Relaxed point defects in Ca2Bi10O17 (P1)

Each is one defect in a periodic cell, named by the atoms that it adds and removes. Nearby atoms may have rearranged, and its site needn't be the most stable one. Unless it was free, the lattice is the bulk crystal's, which may come from another functional.

Ru in place of one Bi atom (Bi29Ca6O51Ru, charge -2, atomic moments summing to 1 μB), loosely relaxed in HSE06:
87
Lattice="9.9387 -5.7323 0.0359 2.6746 6.1172 9.3609 0.6345 -8.1273 9.5864" pbc="T T T"
O 6.956 -4.306 0.719
O 1.712 -1.286 0.914
O 9.671 -5.086 2.17
Bi 7.509 -4.273 2.739
Bi 3.561 -4.165 3.028
Bi 1.538 -1.021 3.009
O 5.823 -3.006 3.309
Bi 5.353 -1 3.257
O 3.44 -1.755 3.584
O 6.641 -1.445 6.007
O 9.151 -7.882 6.135
Bi 5.546 -6.088 6.2
Bi 1 -3.242 6.201
Bi 8.585 -2.18 6.246
Bi 4.922 -2.773 6.398
Bi 2.292 3.296 6.432
Bi 6.22 0.712 6.537
Bi 7.501 -9.362 6.642
O 6.62 -4.12 6.624
O 1.495 -0.91 6.604
O 4.409 -0.395 6.591
O 8.971 -0.178 6.712
Ru 2.806 0.706 6.72
Bi 9.511 -5.754 6.775
O 4.433 2.284 6.824
O 3.853 -5.176 7.08
O 10.969 -4.14 7.301
O 6.592 -7.079 7.635
O 1.277 -3.612 8.246
O 8.56 -2.542 8.286
O 4.958 -2.685 8.456
O 2.509 3.711 8.479
O 6.343 0.619 8.573
O 7.884 -9.422 8.659
O 2.128 -7.099 8.784
O 9.353 -6.109 8.8
Bi 4.612 2.838 9.231
Ca 3.452 -4.301 9.269
Bi 7.034 -3.708 9.257
Ca 6.127 -10.836 9.424
Ca 12.242 0.11 9.376
Ca 10.725 -3.35 9.523
Bi 9.812 -10.468 9.57
Ca 4.742 -0.736 9.625
Ca 7.544 -7.367 9.656
Bi 8.443 -0.134 9.663
Bi 3.93 -7.878 9.838
Bi 11.234 -6.962 9.773
O 2.601 0.685 10.124
O 5.119 -5.689 10.289
O 6.777 -1.846 10.367
O 9.62 -8.503 10.462
O 10.344 -1.116 10.452
O 6.484 2.632 10.5
O 1.776 -4.913 10.638
O 8.792 -3.98 10.563
O 3.236 -2.315 10.722
O 5.926 -8.873 10.779
O 10.634 -6.485 11.829
O 5.016 0.13 11.771
O 7.93 0.19 11.771
O 3.275 -7.342 11.9
O 7.721 -6.536 11.859
O 11.124 -3.424 11.992
O 9.28 -10.622 12.116
Bi 2.885 0.918 12.199
O 4.059 2.712 12.209
Bi 5.478 -5.785 12.332
Bi 8.792 -4.704 12.447
Bi 9.461 -8.193 12.528
Bi 1.577 -5.749 12.474
O 6.645 -3.99 12.53
Bi 6.792 -1.55 12.459
Bi 10.617 -1.5 12.498
O 3.751 -4.561 12.842
Bi 3.307 -2.548 12.784
O 8.76 -2.256 13.062
O 11.331 -8.961 13.28
O 11.995 -4.374 15.546
Bi 10.833 -6.625 15.624
Bi 6.395 -3.849 15.685
O 4.453 -3.064 15.678
O 6.679 -1.724 15.734
Bi 4.674 -0.848 16.115
O 9.403 -5.394 16.541
O 12.316 -6.998 16.986
O 6.691 -3.967 17.776

Ru in place of one Bi atom (Bi29Ca6O51Ru, charge -3), loosely relaxed in HSE06:
87
Lattice="9.9387 -5.7323 0.0359 2.6746 6.1172 9.3609 0.6345 -8.1273 9.5864" pbc="T T T"
O 6.839 -4.305 0.66
O 1.586 -1.211 0.892
O 9.542 -4.728 1.827
Bi 7.491 -4.341 2.657
Bi 3.54 -4.227 3.001
Bi 5.58 -1.122 3.219
O 5.741 -3.169 3.296
O 3.617 -1.649 3.77
Bi 2.051 -0.3 4.176
O 6.625 -1.393 6.007
Bi 5.637 -6.028 6.112
Bi 0.876 -3.341 6.117
O 9.074 -7.93 6.182
Bi 8.575 -2.196 6.227
Bi 4.891 -2.723 6.399
Bi 2.336 3.295 6.36
O 6.628 -4.054 6.49
Ru 2.747 0.608 6.513
Bi 7.39 -9.369 6.571
Bi 6.137 0.724 6.599
O 4.273 2.228 6.559
O 1.41 -1.022 6.664
Bi 9.409 -5.798 6.814
O 9.064 -0.228 6.812
O 4.404 -0.453 6.949
O 3.899 -5.177 7.002
O 10.87 -4.13 7.069
O 6.727 -6.904 7.589
O 1.2 -3.834 8.114
O 8.569 -2.617 8.246
O 2.365 3.652 8.407
O 4.963 -2.796 8.464
O 7.845 -9.457 8.573
O 6.46 0.635 8.621
O 2.28 -6.956 8.799
O 9.4 -6.049 8.856
Ca 6.07 -10.86 9.341
Ca 3.463 -4.407 9.273
Bi 6.992 -3.797 9.253
Ca 12.277 0.089 9.309
Ca 10.613 -3.411 9.38
Bi 9.741 -10.552 9.55
Ca 4.792 -0.802 9.58
Bi 8.465 -0.17 9.594
Bi 4.526 2.947 9.551
Ca 7.545 -7.399 9.652
Bi 11.261 -7.082 9.716
O 2.649 0.522 9.946
Bi 3.8 -8.049 10.007
O 9.55 -8.532 10.435
O 5.291 -5.425 10.351
O 6.768 -1.934 10.362
O 10.43 -1.087 10.424
O 6.462 2.741 10.535
O 1.71 -4.743 10.642
O 8.726 -3.94 10.597
O 3.273 -2.337 10.712
O 5.993 -8.934 10.765
O 10.707 -6.515 11.734
O 7.868 0.249 11.695
O 7.784 -6.522 11.848
O 11.154 -3.537 11.785
O 5.09 0.006 11.769
O 4.049 2.558 11.823
O 3.305 -7.168 12.038
Bi 2.887 0.805 12.037
O 9.081 -10.537 12.271
Bi 5.51 -5.758 12.375
Bi 6.908 -1.566 12.439
Bi 10.887 -1.587 12.386
Bi 11.407 -11.401 12.46
Bi 9.478 -8.163 12.505
Bi 8.853 -4.703 12.454
O 6.746 -4.005 12.765
Bi 3.335 -2.531 12.777
O 3.804 -4.527 12.901
O 8.97 -2.15 13.022
O 11.356 -8.963 13.253
O 11.822 -4.378 15.298
Bi 10.855 -6.636 15.658
Bi 6.369 -3.813 15.735
O 6.757 -1.689 15.676
O 4.461 -2.954 15.809
Bi 4.846 -0.716 16.121
O 9.337 -5.408 16.436
O 12.286 -6.726 17.118
O 6.694 -3.892 17.817

Mo in place of one Bi atom (Bi29Ca6MoO51, charge +3), loosely relaxed in r2SCAN+rVV10:
87
Lattice="9.9387 -5.7323 0.0359 2.6746 6.1172 9.3609 0.6345 -8.1273 9.5864" pbc="T T T"
O 7.122 -4.312 0.712
O 1.722 -1.275 0.888
O 9.759 -5.013 2.273
Bi 7.581 -4.252 2.77
Bi 1.522 -1.06 3.036
Bi 3.676 -4.166 3.089
O 5.809 -3.026 3.304
Bi 5.345 -0.998 3.297
O 3.441 -1.767 3.728
O 3.348 1.706 5.551
O 1.453 -0.634 5.671
Bi 5.492 -6.026 5.951
Bi 8.165 -2.362 6.116
Bi 0.986 -3.518 6.228
O 6.325 -1.301 6.197
O 9.217 -8.001 6.266
O 8.718 -0.176 6.314
O 6.506 -4.054 6.39
Mo 2.511 0.516 6.548
Bi 2.036 4.144 6.525
Bi 7.494 -9.41 6.647
Bi 4.731 -2.773 6.608
Bi 6.881 0.932 6.623
Bi 8.898 -5.91 6.788
O 3.836 -5.17 7.043
O 6.953 -6.881 7.208
O 11.272 -4.299 7.524
O 3.671 -0.404 7.535
O 8.595 -2.638 8.146
O 1.376 -3.564 8.257
O 2.565 3.823 8.472
O 5.06 -2.811 8.624
O 6.629 0.676 8.637
O 7.716 -9.405 8.667
O 2.042 -6.903 8.847
O 9.159 -6.037 8.786
Ca 6.141 -10.922 9.448
Ca 3.494 -4.312 9.48
Bi 7.202 -3.752 9.472
Ca 12.271 0.206 9.512
Bi 4.645 2.84 9.491
Ca 10.9 -3.261 9.619
Ca 4.869 -0.717 9.6
Bi 9.814 -10.414 9.676
Ca 7.462 -7.366 9.723
Bi 8.604 -0.19 9.718
Bi 11.24 -6.85 9.816
Bi 3.994 -7.855 9.9
O 5.246 -5.916 10.229
O 2.622 0.804 10.161
O 6.963 -1.778 10.346
O 9.613 -8.404 10.439
O 9.023 -3.883 10.624
O 3.116 -2.139 10.644
O 10.513 -1.137 10.611
O 6.514 2.71 10.568
O 1.717 -4.806 10.717
O 5.853 -8.881 10.791
O 5.12 0.079 11.771
O 8.025 0.242 11.795
O 3.323 -7.344 11.944
O 7.781 -6.543 11.89
O 10.644 -6.377 11.872
O 4.128 2.697 11.964
O 9.277 -10.529 12.096
O 6.712 -3.92 12.163
Bi 2.977 0.901 12.221
Bi 5.576 -5.748 12.325
O 11.143 -3.483 12.325
O 3.784 -4.484 12.355
Bi 6.825 -1.546 12.442
Bi 9.47 -8.199 12.548
Bi 1.714 -5.722 12.542
Bi 8.956 -4.706 12.484
Bi 3.41 -2.483 12.699
Bi 10.677 -1.498 12.68
O 8.781 -2.194 13.292
O 11.447 -8.746 13.498
Bi 10.87 -6.685 15.438
Bi 6.535 -3.76 15.613
O 4.539 -3.061 15.578
O 11.994 -4.573 15.795
O 6.831 -1.704 16.022
Bi 4.877 -0.687 16.187
O 9.282 -5.65 16.498
O 12.169 -7.661 16.779
O 6.709 -4.298 17.604

Mo in place of one Bi atom (Bi29Ca6MoO51, charge +1), loosely relaxed in r2SCAN+rVV10:
87
Lattice="9.9387 -5.7323 0.0359 2.6746 6.1172 9.3609 0.6345 -8.1273 9.5864" pbc="T T T"
O 7.067 -4.326 0.715
O 1.767 -1.255 0.835
O 9.666 -5.009 2.262
Bi 7.531 -4.239 2.775
Bi 3.678 -4.385 2.961
Bi 1.848 -1.12 3.016
Bi 4.984 -1.069 3.183
O 5.683 -3.057 3.297
O 2.904 0.303 4.816
Bi 5.612 -6.144 5.973
O 9.101 -8.038 6.095
Bi 8.219 -2.433 6.091
Bi 1.025 -3.293 6.239
O 6.385 -1.385 6.246
O 8.728 -0.238 6.211
O 6.549 -4.095 6.359
Bi 4.803 -2.845 6.549
Mo 2.84 0.71 6.5
O 3.773 2.27 6.456
Bi 7.471 -9.39 6.618
O 1.399 -1.086 6.633
Bi 6.891 0.84 6.577
Bi 1.999 4.131 6.556
Bi 2.226 -6.72 6.723
Bi 9.363 -5.915 6.741
O 3.918 -5.234 7.044
O 11.197 -4.269 7.127
O 6.914 -7.029 7.306
O 3.908 -0.337 7.464
O 8.687 -2.71 8.12
O 1.367 -3.616 8.27
O 2.498 3.824 8.52
O 7.762 -9.475 8.649
O 5.082 -2.889 8.571
O 6.674 0.629 8.607
O 2.01 -6.876 8.747
O 9.244 -5.992 8.787
Ca 6.116 -10.945 9.387
Ca 3.475 -4.333 9.405
Ca 10.791 -3.336 9.368
Bi 4.59 2.845 9.42
Bi 7.259 -3.831 9.454
Ca 4.942 -0.806 9.527
Ca 12.283 0.192 9.53
Bi 9.836 -10.457 9.597
Ca 7.497 -7.402 9.614
Bi 3.982 -7.835 9.717
Bi 8.636 -0.221 9.653
Bi 11.226 -6.924 9.755
O 2.506 0.823 10.067
O 5.224 -5.857 10.153
O 7.017 -1.834 10.293
O 9.598 -8.462 10.418
O 6.484 2.696 10.522
O 3.184 -2.194 10.624
O 10.509 -1.222 10.564
O 5.796 -8.865 10.675
O 1.735 -4.819 10.716
O 9.067 -3.868 10.651
O 3.322 -7.288 11.733
O 7.768 -6.511 11.743
O 5.13 0.032 11.658
O 7.97 0.222 11.721
O 10.618 -6.403 11.844
O 4.094 2.663 11.838
O 9.269 -10.551 12.141
O 6.717 -3.953 12.063
Bi 2.92 0.881 12.129
Bi 5.581 -5.799 12.236
Bi 6.869 -1.682 12.413
Bi 9.402 -8.279 12.535
Bi 1.685 -5.781 12.52
Bi 8.998 -4.804 12.462
O 11.135 -3.551 12.512
O 3.811 -4.518 12.578
Bi 10.768 -1.513 12.634
Bi 3.351 -2.506 12.698
O 8.827 -2.146 13.258
O 11.373 -8.841 13.375
Bi 10.897 -6.627 15.482
Bi 6.318 -3.851 15.597
O 4.421 -2.944 15.616
O 11.966 -4.573 15.839
O 6.753 -1.756 15.804
O 9.24 -5.744 16.518
O 12.029 -7.688 16.9
O 6.68 -4.204 17.603

Mo in place of one Bi atom (Bi29Ca6MoO51, charge -1), loosely relaxed in r2SCAN+rVV10:
87
Lattice="9.9387 -5.7323 0.0359 2.6746 6.1172 9.3609 0.6345 -8.1273 9.5864" pbc="T T T"
O 7.152 -4.255 0.748
O 1.734 -1.278 0.84
O 9.664 -5.055 2.351
Bi 7.508 -4.267 2.83
Bi 3.644 -4.369 2.975
Bi 1.84 -1.104 3.014
Bi 4.969 -1.065 3.18
O 5.67 -3.056 3.262
O 2.812 0.293 4.844
O 9.199 -8.092 5.976
Bi 5.468 -6.096 5.988
Bi 8.303 -2.427 6.147
O 6.478 -1.36 6.209
O 8.825 -0.159 6.188
Bi 1.114 -3.324 6.262
O 6.623 -4.056 6.403
Bi 6.906 0.812 6.531
Bi 2.178 4.036 6.515
Bi 4.822 -2.86 6.61
Mo 2.713 0.615 6.555
O 3.648 2.201 6.571
Bi 9.238 -6.02 6.683
O 9.929 -10.939 6.819
O 1.382 -1.028 6.772
O 6.966 -7.055 7.135
O 3.973 -4.985 7.082
O 11.103 -4.238 7.146
O 3.886 -0.378 7.47
O 8.682 -2.553 8.228
O 1.376 -3.413 8.357
O 7.757 -9.479 8.539
O 2.492 3.87 8.541
O 5.093 -2.833 8.647
O 6.647 0.599 8.556
O 9.126 -6.081 8.736
O 1.955 -6.928 8.768
Bi 9.79 -10.469 9.292
Ca 6.131 -10.92 9.421
Bi 7.23 -3.802 9.445
Ca 10.799 -3.296 9.382
Bi 4.584 2.851 9.352
Ca 3.45 -4.31 9.513
Ca 4.893 -0.752 9.537
Ca 7.436 -7.443 9.592
Ca 12.239 0.213 9.569
Bi 3.93 -7.862 9.669
Bi 11.12 -6.956 9.704
Bi 8.599 -0.229 9.659
O 2.542 0.812 10.012
O 5.252 -5.912 10.094
O 7.041 -1.785 10.308
O 9.51 -8.535 10.432
O 6.468 2.621 10.499
O 9.065 -3.934 10.594
O 3.119 -2.106 10.611
O 10.469 -1.186 10.588
O 5.8 -8.895 10.672
O 1.569 -4.881 10.661
O 3.33 -7.317 11.711
O 7.72 -6.513 11.728
O 5.134 -0.012 11.711
O 7.958 0.228 11.743
O 10.562 -6.394 11.842
O 6.681 -3.92 11.917
O 4.102 2.627 11.888
Bi 2.898 0.858 12.077
Bi 5.565 -5.774 12.194
O 3.781 -4.461 12.172
O 11.123 -3.552 12.308
Bi 8.997 -4.843 12.415
Bi 6.872 -1.67 12.428
Bi 9.409 -8.319 12.545
Bi 1.62 -5.756 12.499
O 9.309 -10.608 12.651
Bi 3.401 -2.491 12.654
Bi 10.781 -1.542 12.66
O 8.84 -2.178 13.277
O 11.418 -8.781 13.352
Bi 10.941 -6.563 15.5
O 4.551 -3.004 15.595
Bi 6.839 -3.72 15.654
Bi 9.894 -3.302 15.864
O 6.703 -1.57 15.954
Bi 4.559 -0.819 16.066
O 9.276 -5.715 16.566
O 12.228 -7.614 16.803
O 6.706 -4.194 17.701

Mo in place of one Bi atom (Bi29Ca6MoO51, atomic moments summing to 0.7 μB), loosely relaxed in r2SCAN+rVV10:
87
Lattice="9.9387 -5.7323 0.0359 2.6746 6.1172 9.3609 0.6345 -8.1273 9.5864" pbc="T T T"
O 7.2 -4.27 0.736
O 1.731 -1.267 0.819
O 9.693 -5.059 2.352
Bi 7.518 -4.28 2.824
Bi 3.648 -4.366 2.948
Bi 1.859 -1.103 2.996
O 5.68 -3.072 3.215
Bi 4.973 -1.082 3.159
O 2.883 0.255 4.835
Bi 5.437 -6.096 5.978
O 9.157 -8.097 6.086
Bi 8.286 -2.436 6.137
O 6.469 -1.374 6.225
O 8.852 -0.206 6.199
Bi 1.095 -3.336 6.254
O 6.588 -4.099 6.416
Bi 7.273 -9.26 6.544
Mo 2.741 0.622 6.528
O 3.639 2.221 6.521
Bi 2.144 4.046 6.491
Bi 4.814 -2.869 6.626
Bi 6.963 0.81 6.552
O 9.823 -10.916 6.707
Bi 9.301 -5.952 6.692
O 1.383 -1.029 6.714
O 3.899 -5.019 7.048
O 11.094 -4.244 7.088
O 6.882 -7.107 7.168
O 3.881 -0.351 7.493
O 8.679 -2.589 8.22
O 1.376 -3.448 8.329
O 2.467 3.877 8.509
O 7.727 -9.455 8.558
O 6.704 0.569 8.576
O 9.1 -5.991 8.734
O 5.101 -2.871 8.658
O 1.935 -6.888 8.777
Bi 9.794 -10.452 9.333
Ca 10.767 -3.299 9.326
Ca 6.142 -10.955 9.41
Bi 4.563 2.854 9.369
Ca 3.446 -4.316 9.53
Bi 7.271 -3.826 9.474
Ca 4.937 -0.776 9.529
Ca 7.436 -7.419 9.624
Ca 12.233 0.214 9.563
Bi 3.947 -7.858 9.668
Bi 11.125 -6.915 9.743
Bi 8.617 -0.258 9.657
O 2.449 0.843 10.029
O 5.287 -5.931 10.097
O 7.064 -1.801 10.318
O 9.497 -8.535 10.44
O 6.455 2.633 10.474
O 5.781 -8.9 10.646
O 3.102 -2.063 10.593
O 10.507 -1.238 10.603
O 1.548 -4.855 10.675
O 9.1 -3.907 10.659
O 3.341 -7.311 11.706
O 5.143 -0.007 11.687
O 7.964 0.245 11.724
O 7.717 -6.513 11.755
O 4.068 2.635 11.818
O 10.559 -6.398 11.853
O 6.711 -3.923 12.002
O 3.802 -4.439 12.073
Bi 2.888 0.861 12.082
Bi 5.563 -5.776 12.2
Bi 6.891 -1.656 12.433
Bi 1.625 -5.759 12.502
Bi 8.984 -4.844 12.465
Bi 9.424 -8.331 12.558
O 11.128 -3.593 12.587
Bi 3.413 -2.489 12.628
O 9.323 -10.62 12.662
Bi 10.804 -1.543 12.67
O 11.443 -8.789 13.345
O 8.851 -2.115 13.319
Bi 10.95 -6.55 15.469
O 4.555 -3.03 15.546
Bi 6.672 -3.745 15.627
O 6.701 -1.616 15.964
Bi 4.565 -0.782 16.086
O 9.299 -5.745 16.571
O 12.283 -7.599 16.736
O 6.704 -4.217 17.657

Mo in place of one Bi atom (Bi29Ca6MoO51, charge +2, atomic moments summing to 0.7 μB), loosely relaxed in r2SCAN+rVV10:
87
Lattice="9.9387 -5.7323 0.0359 2.6746 6.1172 9.3609 0.6345 -8.1273 9.5864" pbc="T T T"
O 7.144 -4.354 0.737
O 1.762 -1.21 0.785
O 9.901 -5.318 2.472
Bi 7.476 -4.278 2.812
Bi 1.638 -0.854 2.92
Bi 3.632 -4.372 2.965
Bi 5.128 -1.067 3.163
O 5.764 -3.074 3.315
O 2.914 0.286 4.788
Bi 5.62 -6.131 5.98
O 9.109 -8.046 6.081
Bi 8.226 -2.407 6.113
Bi 1.043 -3.269 6.216
O 6.383 -1.358 6.22
O 6.555 -4.078 6.344
O 8.738 -0.227 6.26
O 3.738 2.292 6.421
Bi 4.81 -2.829 6.535
Mo 2.823 0.712 6.469
Bi 7.478 -9.403 6.606
O 1.398 -1.075 6.604
Bi 6.905 0.864 6.598
Bi 2.031 4.128 6.581
Bi 2.24 -6.736 6.73
Bi 9.345 -5.928 6.75
O 3.929 -5.228 7.038
O 11.179 -4.258 7.088
O 6.942 -7.008 7.305
O 3.902 -0.302 7.455
O 8.667 -2.683 8.146
O 1.363 -3.614 8.249
O 7.764 -9.488 8.633
O 5.082 -2.871 8.559
O 6.693 0.686 8.641
O 2.487 3.823 8.55
O 2.079 -6.909 8.761
O 9.276 -5.997 8.798
Ca 6.129 -10.978 9.393
Ca 3.477 -4.34 9.382
Ca 10.759 -3.359 9.355
Bi 9.824 -10.463 9.52
Bi 7.23 -3.826 9.46
Ca 4.932 -0.788 9.51
Ca 12.263 0.201 9.538
Bi 4.583 2.871 9.455
Ca 7.51 -7.403 9.599
Bi 4.031 -7.851 9.687
Bi 8.624 -0.247 9.664
Bi 11.218 -6.933 9.763
O 5.228 -5.844 10.138
O 2.441 0.796 10.075
O 7.005 -1.82 10.297
O 9.562 -8.509 10.413
O 3.212 -2.205 10.627
O 10.492 -1.241 10.578
O 6.471 2.827 10.598
O 5.901 -8.891 10.68
O 1.724 -4.886 10.668
O 9.043 -3.892 10.655
O 5.109 0.095 11.619
O 3.448 -7.313 11.715
O 7.949 0.254 11.736
O 7.748 -6.548 11.76
O 4 2.715 11.823
O 10.585 -6.468 11.872
O 6.675 -3.95 12.043
Bi 2.899 0.91 12.128
O 9.346 -10.681 12.174
Bi 5.541 -5.805 12.228
Bi 6.833 -1.687 12.412
Bi 9.355 -8.275 12.508
Bi 8.954 -4.81 12.473
Bi 1.665 -5.563 12.581
O 3.783 -4.494 12.589
O 11.07 -3.601 12.551
Bi 10.705 -1.564 12.645
Bi 3.327 -2.468 12.694
O 11.353 -8.961 13.249
O 8.762 -2.191 13.234
Bi 10.926 -6.62 15.497
Bi 6.345 -3.854 15.604
O 4.449 -2.945 15.632
O 11.964 -4.588 15.84
O 6.776 -1.753 15.807
O 9.271 -5.73 16.516
O 12.073 -7.66 16.914
O 6.699 -4.22 17.611

Mo in place of one Bi atom (Bi29Ca6MoO51, charge -3), loosely relaxed in r2SCAN+rVV10:
87
Lattice="9.9387 -5.7323 0.0359 2.6746 6.1172 9.3609 0.6345 -8.1273 9.5864" pbc="T T T"
O 7.278 -4.287 0.834
O 1.661 -1.393 0.752
O 3.847 -3.325 1.433
O 9.741 -5.106 2.39
Bi 7.606 -4.276 2.909
Bi 1.592 -1.011 2.932
Bi 3.656 -4.267 3.23
O 5.832 -3.008 3.294
Bi 5.41 -0.976 3.343
O 3.494 -1.581 3.94
O 1.204 -0.959 5.826
Bi 0.769 -3.205 6.013
O 8.852 -7.875 6.086
Bi 5.537 -5.964 6.126
Bi 8.145 -2.175 6.205
O 6.237 -1.224 6.194
Bi 2.859 0.577 6.248
O 9.223 -10.519 6.621
O 6.585 -3.96 6.587
Bi 7.239 -9.342 6.672
Bi 2.086 -6.418 6.711
Bi 9.376 -5.669 6.652
Bi 4.699 -2.645 6.729
O 8.652 -0.102 6.667
Bi 6.929 1.327 6.855
O 3.901 2.446 7.218
O 3.908 -5.195 7.302
O 11.122 -4.532 7.406
O 6.394 -7.238 7.507
O 3.676 -0.733 7.659
O 1.272 -3.29 8.104
O 12.001 -1.421 8.056
O 8.687 -2.575 8.221
O 9.099 -6.114 8.633
O 7.668 -9.367 8.711
O 2.054 -7.069 8.677
O 5.153 -2.869 8.747
O 6.607 0.635 8.825
Ca 10.838 -3.151 9.242
Bi 9.775 -10.241 9.271
Bi 7.292 -3.792 9.455
Bi 4.82 2.633 9.495
Ca 3.548 -4.28 9.588
Ca 4.917 -0.791 9.608
Ca 12.219 0.355 9.565
Ca 6.26 -10.916 9.692
Bi 4.019 -7.882 9.741
Ca 7.423 -7.325 9.665
Bi 11.217 -6.73 9.699
Bi 8.582 -0.241 9.708
O 5.277 -5.974 10.174
O 2.474 1.003 10.177
O 7.09 -1.789 10.309
O 9.596 -8.398 10.447
O 1.595 -4.947 10.487
O 9.205 -3.928 10.591
O 3.092 -1.977 10.629
O 10.594 -1.224 10.589
O 5.862 -8.875 10.829
O 5.133 0.164 11.731
O 3.378 -7.406 11.789
O 10.605 -6.309 11.808
O 8.003 0.242 11.83
O 7.744 -6.515 11.859
O 6.765 -3.95 11.889
O 3.87 -4.37 11.97
Bi 2.904 0.882 12.23
Bi 5.593 -5.712 12.284
O 4.136 2.66 12.364
O 9.346 -10.582 12.543
Bi 1.61 -5.552 12.458
Bi 8.99 -4.699 12.491
Bi 6.841 -1.62 12.49
Bi 9.532 -8.095 12.574
O 11.17 -3.513 12.748
Bi 3.429 -2.465 12.687
Bi 10.729 -1.483 12.698
O 11.466 -8.948 13.052
O 8.807 -2.179 13.241
O 2.928 -4.986 14.788
O 6.315 -1.21 14.937
O 3.654 -2.358 15.441
Bi 11.064 -6.692 15.924
Bi 6.465 -3.451 15.973
Mo 3.677 -4.099 16.108
O 9.346 -5.602 16.787
O 6.986 -4.872 17.72

Mo in place of one Bi atom (Bi29Ca6MoO51, charge -2, atomic moments summing to 0.7 μB), loosely relaxed in r2SCAN+rVV10:
87
Lattice="9.9387 -5.7323 0.0359 2.6746 6.1172 9.3609 0.6345 -8.1273 9.5864" pbc="T T T"
O 7.241 -4.3 0.834
O 1.64 -1.324 0.893
O 3.881 -3.341 1.412
O 9.744 -5.102 2.408
Bi 7.626 -4.221 2.907
Bi 1.574 -0.988 3.03
Bi 3.65 -4.209 3.238
O 5.86 -2.969 3.37
Bi 5.379 -0.955 3.367
O 3.489 -1.656 3.95
O 2.096 3.087 5.291
O 1.206 -0.995 5.912
Bi 0.715 -3.213 6.025
O 8.796 -7.855 6.09
Bi 5.494 -6.017 6.177
Bi 8.144 -2.311 6.193
Bi 2.86 0.567 6.249
O 6.283 -1.268 6.259
O 9.165 -10.519 6.638
O 6.569 -4.025 6.598
O 8.68 -0.198 6.567
Bi 7.205 -9.333 6.688
Bi 2.057 -6.5 6.721
Bi 9.4 -5.647 6.688
Bi 4.689 -2.664 6.745
Bi 6.963 1.083 6.683
O 4.027 2.476 7.065
O 3.851 -5.23 7.316
O 11.175 -4.575 7.49
O 6.255 -7.323 7.584
O 3.739 -0.726 7.624
O 1.223 -3.28 8.095
O 12.093 -1.491 8.123
O 8.728 -2.658 8.181
O 2.086 -7.424 8.532
O 7.664 -9.374 8.719
O 9.052 -6.079 8.656
O 5.178 -2.848 8.748
O 6.541 0.87 8.709
Bi 9.767 -10.225 9.312
Ca 10.853 -3.155 9.279
Bi 7.317 -3.78 9.484
Bi 4.864 2.768 9.454
Ca 6.222 -10.921 9.616
Ca 3.624 -4.278 9.611
Ca 4.949 -0.728 9.575
Ca 12.27 0.342 9.591
Ca 7.416 -7.325 9.69
Bi 11.232 -6.703 9.704
Bi 8.67 -0.158 9.743
Bi 4.042 -7.955 9.824
O 5.336 -5.951 10.219
O 2.514 1.018 10.174
O 1.684 -5.145 10.348
O 7.111 -1.74 10.286
O 9.639 -8.366 10.443
O 9.22 -3.905 10.621
O 3.108 -1.966 10.583
O 10.536 -1.173 10.576
O 5.889 -8.892 10.856
O 5.159 0.181 11.726
O 10.632 -6.292 11.822
O 8.071 0.27 11.82
O 3.446 -7.425 11.897
O 7.773 -6.486 11.885
O 3.887 -4.339 11.987
O 6.795 -3.895 11.956
Bi 2.94 0.925 12.22
O 9.377 -10.546 12.333
Bi 5.625 -5.68 12.307
O 4.176 2.698 12.306
Bi 1.652 -5.56 12.383
Bi 6.868 -1.564 12.439
Bi 9.034 -4.693 12.513
Bi 9.544 -8.099 12.571
O 11.207 -3.454 12.727
Bi 3.423 -2.415 12.653
Bi 10.707 -1.44 12.717
O 11.479 -8.954 12.951
O 8.809 -2.151 13.276
O 6.296 -1.39 15.054
O 3.518 -2.406 15.388
Bi 6.408 -3.609 15.725
Bi 11.052 -6.649 15.915
Mo 3.611 -4.121 16.084
O 9.228 -5.647 16.733
O 6.885 -4.191 17.906
